Relaxed structures: P63/mmc Tb(10-10) on Ia-3 Pr2O3(100)

6 cells of Tb(10-10) on 1 of Pr2O3(100), with [1-210] along [001]; the film is strained by +2.8% and −0.4% in the plane and −0.8% along its normal. The learned potential PET-MAD placed the film on the substrate, for up to three pairs of terminations. DFT then relaxed up to 6 Å on each side of the interface, with the rest of the substrate held and the rest of the film rigid, and the same atoms of each slab alone.

The interface (96 O, 64 Pr and 48 Tb atoms), relaxed in r2SCAN+rVV10:
208
Lattice="11.216 0 0 0 11.216 0 0 0 50.4" pbc="T T F"
O 1.799 1.524 6.813
Pr 0.659 2.997 7.917
Pr 5.096 8.176 8.017
Pr 2.752 0.167 8.263
Pr 8.448 5.589 8.515
O 9.906 3.889 9.036
O 6.895 7.386 9.003
O 4.031 6.943 9.327
O 1.453 9.72 9.325
O 4.571 9.81 9.321
O 4.202 1.545 9.381
O 1.657 4.301 9.409
O 1.17 1.422 9.613
O 7.137 4.376 9.794
O 9.678 6.871 9.806
O 8.242 0.109 10.161
Pr 5.766 0.36 10.661
Pr 8.566 2.602 10.684
Pr 8.255 8.626 10.704
Pr 11.179 10.902 10.703
Pr 2.853 2.781 10.822
Pr 0.035 5.313 10.8
Pr 5.607 5.872 10.822
Pr 2.762 8.471 10.773
O 1.262 7.02 11.928
O 10.134 1.336 12.035
O 4.397 4.262 11.969
O 6.666 9.855 12.03
O 9.546 4.286 12.192
O 7.302 6.941 12.164
O 1.587 10.039 12.241
O 4.038 1.174 12.285
O 7.018 1.764 12.324
O 4.249 7.276 12.328
O 9.814 9.493 12.264
O 1.375 3.999 12.403
Pr 8.398 0.019 13.212
Pr 2.816 5.629 13.302
Pr 5.272 2.804 13.63
Pr 10.88 2.804 13.63
Pr 0.336 8.412 13.63
Pr 5.944 8.412 13.63
Pr 2.804 0 13.966
Pr 8.412 5.608 13.966
O 1.365 1.673 14.857
O 6.973 3.935 14.857
O 9.851 7.281 14.857
O 4.243 9.543 14.857
O 9.543 1.227 14.995
O 3.935 4.381 14.995
O 1.673 6.835 14.995
O 7.281 9.989 14.995
O 4.381 1.365 15.303
O 9.989 4.243 15.303
O 6.835 6.973 15.303
O 1.227 9.851 15.303
Pr 0 0.336 16.434
Pr 2.804 2.804 16.434
Pr 8.412 2.804 16.434
Pr 5.608 5.272 16.434
Pr 0 5.944 16.434
Pr 2.804 8.412 16.434
Pr 8.412 8.412 16.434
Pr 5.608 10.88 16.434
O 6.835 1.365 17.565
O 1.227 4.243 17.565
O 4.381 6.973 17.565
O 9.989 9.851 17.565
O 1.673 1.227 17.873
O 7.281 4.381 17.873
O 9.543 6.835 17.873
O 3.935 9.989 17.873
O 9.851 1.673 18.011
O 4.243 3.935 18.011
O 1.365 7.281 18.011
O 6.973 9.543 18.011
Pr 8.412 0 18.902
Pr 2.804 5.608 18.902
Pr 0.336 2.804 19.238
Pr 5.944 2.804 19.238
Pr 5.272 8.412 19.238
Pr 10.88 8.412 19.238
Pr 2.804 0 19.574
Pr 8.412 5.608 19.574
O 4.243 1.673 20.465
O 9.851 3.935 20.465
O 6.973 7.281 20.465
O 1.365 9.543 20.465
O 7.281 1.227 20.603
O 1.673 4.381 20.603
O 3.935 6.835 20.603
O 9.543 9.989 20.603
O 1.227 1.365 20.911
O 6.835 4.243 20.911
O 9.989 6.973 20.911
O 4.381 9.851 20.911
Pr 5.608 0.336 22.042
Pr 2.804 2.804 22.042
Pr 8.412 2.804 22.042
Pr 0 5.272 22.042
Pr 5.608 5.944 22.042
Pr 2.804 8.412 22.042
Pr 8.412 8.412 22.042
Pr 0 10.88 22.042
O 9.989 1.365 23.173
O 4.381 4.243 23.173
O 1.227 6.973 23.173
O 6.835 9.851 23.173
O 3.935 1.227 23.481
O 9.543 4.381 23.481
O 7.281 6.835 23.481
O 1.673 9.989 23.481
O 6.973 1.673 23.619
O 1.365 3.935 23.619
O 4.243 7.281 23.619
O 9.851 9.543 23.619
Pr 8.412 0 24.51
Pr 2.804 5.608 24.51
Pr 5.335 2.822 24.814
Pr 10.9 2.79 24.847
Pr 0.301 8.395 24.823
Pr 5.942 8.433 24.851
Pr 8.411 5.607 25.164
Pr 2.825 11.2 25.233
O 7.003 3.95 26.111
O 9.821 7.261 26.07
O 4.238 9.501 26.078
O 9.607 1.181 26.227
O 1.39 1.68 26.2
O 1.662 6.897 26.219
O 7.248 10.011 26.225
O 3.955 4.321 26.25
O 4.553 1.38 26.424
O 1.067 9.86 26.438
O 9.998 4.219 26.51
O 6.834 6.975 26.522
Pr 2.965 2.732 27.618
Pr 0.003 5.916 27.593
Pr 0.011 0.341 27.67
Pr 8.484 2.834 27.716
Pr 5.647 5.317 27.654
Pr 8.329 8.399 27.672
Pr 2.717 8.598 27.684
Pr 5.472 10.876 27.771
O 3.141 10.893 28.394
O 1.527 4.378 28.519
O 4.112 6.85 28.564
O 10.027 9.843 28.941
O 6.803 1.366 28.965
O 9.811 1.541 29.13
O 9.616 6.886 29.086
O 7.233 4.304 29.164
O 7.051 9.647 29.175
O 4.29 3.844 29.281
O 1.327 7.383 29.282
Pr 2.805 5.616 29.863
Pr 8.432 11.195 30.033
Pr 10.799 8.195 30.333
Pr 6.001 2.967 30.37
O 9.307 10.426 32.401
Tb 8.542 4.783 32.879
Tb 2.872 1.114 33.019
Tb 2.92 8.437 33.042
Tb 8.178 8.654 33.051
Tb 8.418 0.993 33.451
Tb 2.805 4.75 33.53
Tb 11.161 10.287 33.775
Tb 5.601 6.567 34.132
Tb 11.213 6.731 34.098
Tb 0.031 2.906 34.179
Tb 5.671 2.932 34.204
Tb 5.518 10.427 34.243
Tb 8.397 6.642 36.042
Tb 8.429 3.105 36.146
Tb 2.714 10.404 36.077
Tb 2.824 2.738 36.167
Tb 2.811 6.824 36.153
Tb 8.36 10.293 36.184
Tb 11.1 1.045 37.041
Tb 5.679 1.038 37.15
Tb 0.1 4.794 37.079
Tb 5.519 4.797 37.144
Tb 5.61 8.512 37.134
Tb 11.168 8.542 37.085
Tb 2.794 1.052 39.264
Tb 8.402 1.052 39.264
Tb 2.794 4.791 39.264
Tb 8.402 4.791 39.264
Tb 2.794 8.53 39.264
Tb 8.402 8.53 39.264
Tb 5.597 2.924 40.284
Tb 11.205 2.924 40.284
Tb 5.597 6.662 40.284
Tb 11.205 6.662 40.284
Tb 5.597 10.401 40.284
Tb 11.205 10.401 40.284
Tb 2.792 2.915 42.272
Tb 8.4 2.915 42.272
Tb 2.792 6.654 42.272
Tb 8.4 6.654 42.272
Tb 2.792 10.392 42.272
Tb 8.4 10.392 42.272
Tb 5.595 1.05 43.305
Tb 11.203 1.05 43.305
Tb 5.595 4.789 43.305
Tb 11.203 4.789 43.305
Tb 5.595 8.527 43.305
Tb 11.203 8.527 43.305

The slab of Ia-3 Pr2O3(100) alone (96 O and 64 Pr atoms), relaxed in r2SCAN+rVV10:
160
Lattice="11.216 0 0 0 11.216 0 0 0 38.4" pbc="T T F"
O 1.799 1.524 6.771
Pr 0.659 2.997 7.875
Pr 5.096 8.176 7.975
Pr 2.752 0.167 8.221
Pr 8.448 5.589 8.473
O 9.906 3.889 8.994
O 6.895 7.386 8.961
O 4.202 1.545 9.339
O 4.031 6.943 9.285
O 1.453 9.72 9.283
O 4.571 9.81 9.279
O 1.657 4.301 9.368
O 1.17 1.422 9.571
O 7.137 4.376 9.752
O 9.678 6.871 9.764
O 8.242 0.109 10.119
Pr 5.766 0.36 10.62
Pr 8.566 2.602 10.643
Pr 2.762 8.471 10.731
Pr 8.255 8.626 10.663
Pr 11.179 10.902 10.662
Pr 2.853 2.781 10.78
Pr 0.035 5.313 10.758
Pr 5.607 5.872 10.78
O 4.397 4.262 11.928
O 1.262 7.02 11.887
O 10.134 1.336 11.994
O 6.666 9.855 11.988
O 7.302 6.941 12.122
O 4.038 1.174 12.243
O 9.546 4.286 12.15
O 9.814 9.493 12.222
O 1.587 10.039 12.199
O 7.018 1.764 12.283
O 4.249 7.276 12.286
O 1.375 3.999 12.361
Pr 8.398 0.019 13.17
Pr 2.816 5.629 13.26
Pr 5.272 2.804 13.588
Pr 10.88 2.804 13.588
Pr 0.336 8.412 13.588
Pr 5.944 8.412 13.588
Pr 2.804 0 13.924
Pr 8.412 5.608 13.924
O 1.365 1.673 14.815
O 6.973 3.935 14.815
O 9.851 7.281 14.815
O 4.243 9.543 14.815
O 9.543 1.227 14.954
O 3.935 4.381 14.954
O 1.673 6.835 14.954
O 7.281 9.989 14.954
O 4.381 1.365 15.261
O 9.989 4.243 15.261
O 6.835 6.973 15.261
O 1.227 9.851 15.261
Pr 0 0.336 16.392
Pr 2.804 2.804 16.392
Pr 8.412 2.804 16.392
Pr 5.608 5.272 16.392
Pr 0 5.944 16.392
Pr 2.804 8.412 16.392
Pr 8.412 8.412 16.392
Pr 5.608 10.88 16.392
O 6.835 1.365 17.523
O 1.227 4.243 17.523
O 4.381 6.973 17.523
O 9.989 9.851 17.523
O 1.673 1.227 17.831
O 7.281 4.381 17.831
O 9.543 6.835 17.831
O 3.935 9.989 17.831
O 9.851 1.673 17.969
O 4.243 3.935 17.969
O 1.365 7.281 17.969
O 6.973 9.543 17.969
Pr 8.412 0 18.86
Pr 2.804 5.608 18.86
Pr 0.336 2.804 19.196
Pr 5.944 2.804 19.196
Pr 5.272 8.412 19.196
Pr 10.88 8.412 19.196
Pr 2.804 0 19.532
Pr 8.412 5.608 19.532
O 4.243 1.673 20.423
O 9.851 3.935 20.423
O 6.973 7.281 20.423
O 1.365 9.543 20.423
O 7.281 1.227 20.562
O 1.673 4.381 20.562
O 3.935 6.835 20.562
O 9.543 9.989 20.562
O 1.227 1.365 20.869
O 6.835 4.243 20.869
O 9.989 6.973 20.869
O 4.381 9.851 20.869
Pr 5.608 0.336 22
Pr 2.804 2.804 22
Pr 8.412 2.804 22
Pr 0 5.272 22
Pr 5.608 5.944 22
Pr 2.804 8.412 22
Pr 8.412 8.412 22
Pr 0 10.88 22
O 9.989 1.365 23.131
O 4.381 4.243 23.131
O 1.227 6.973 23.131
O 6.835 9.851 23.131
O 3.935 1.227 23.439
O 9.543 4.381 23.439
O 7.281 6.835 23.439
O 1.673 9.989 23.439
O 6.973 1.673 23.577
O 1.365 3.935 23.577
O 4.243 7.281 23.577
O 9.851 9.543 23.577
Pr 8.412 0 24.468
Pr 2.804 5.608 24.468
Pr 5.314 2.815 24.777
Pr 10.898 2.783 24.807
Pr 0.279 8.388 24.766
Pr 5.909 8.431 24.804
Pr 8.403 5.581 25.116
Pr 2.805 0.001 25.217
O 1.408 1.744 26.048
O 7.009 3.919 26.048
O 9.823 7.226 26.011
O 9.606 1.191 26.165
O 3.954 4.305 26.203
O 1.656 6.913 26.232
O 4.217 9.507 26.195
O 7.19 10.051 26.161
O 1.079 9.832 26.344
O 4.578 1.364 26.402
O 6.793 6.962 26.432
O 9.995 4.214 26.498
Pr 5.624 5.284 27.54
Pr 8.539 2.746 27.638
Pr 11.159 5.914 27.601
Pr 8.33 8.371 27.606
Pr 2.596 8.534 27.637
Pr 0.154 0.332 27.687
Pr 2.941 2.587 27.657
Pr 5.594 10.861 27.664
O 2.563 0.23 28.244
O 1.539 4.388 28.514
O 4.071 6.809 28.474
O 10.059 9.772 28.705
O 6.744 1.384 29.018
O 7.238 4.308 29.034
O 9.532 6.875 29.009
O 7.024 9.641 29.048
O 9.858 1.526 29.102
O 4.327 3.81 29.381
O 1.344 7.394 29.388
Pr 2.791 5.626 29.793
Pr 8.571 11.041 30.042
Pr 6.152 3.03 30.307
Pr 10.593 8.279 30.365
O 9.511 9.774 31.6
